Relaxed crystal structures

FeCo2Ge4 (C2/m), relaxed in r2SCAN:
{"group": "C2/m", "cell": {"a": 12.159, "b": 3.03, "c": 6.063, "beta": 114.76}, "sites": [["Fe", "2a", 0, 0, 0], ["Co", "4i", 0.2531, 0, 0.3061], ["Ge", "4i", 0.151, 0, 0.8532], ["Ge", "4i", 0.4005, 0, 0.6876]]}

FeCoBe2 (I4/mmm), relaxed in r2SCAN:
{"group": "I4/mmm", "cell": {"a": 3.436, "c": 6.43}, "sites": [["Fe", "2a", 0, 0, 0], ["Co", "2b", 0, 0, 0.5], ["Be", "4d", 0, 0.5, 0.25]]}

FeCo5Si2 (P4/mmm), relaxed in r2SCAN:
{"group": "P4/mmm", "cell": {"a": 3.93, "c": 5.556}, "sites": [["Fe", "1a", 0, 0, 0], ["Co", "1d", 0.5, 0.5, 0.5], ["Si", "1b", 0, 0, 0.5], ["Si", "1c", 0.5, 0.5, 0], ["Co", "4i", 0, 0.5, 0.2493]]}

Fe3Co8Si5 (Pm-3m), relaxed in r2SCAN:
{"group": "Pm-3m", "cell": {"a": 5.577}, "sites": [["Si", "1a", 0, 0, 0], ["Fe", "3c", 0, 0.5, 0.5], ["Si", "1b", 0.5, 0.5, 0.5], ["Si", "3d", 0.5, 0, 0], ["Co", "8g", 0.2475, 0.2475, 0.2475]]}
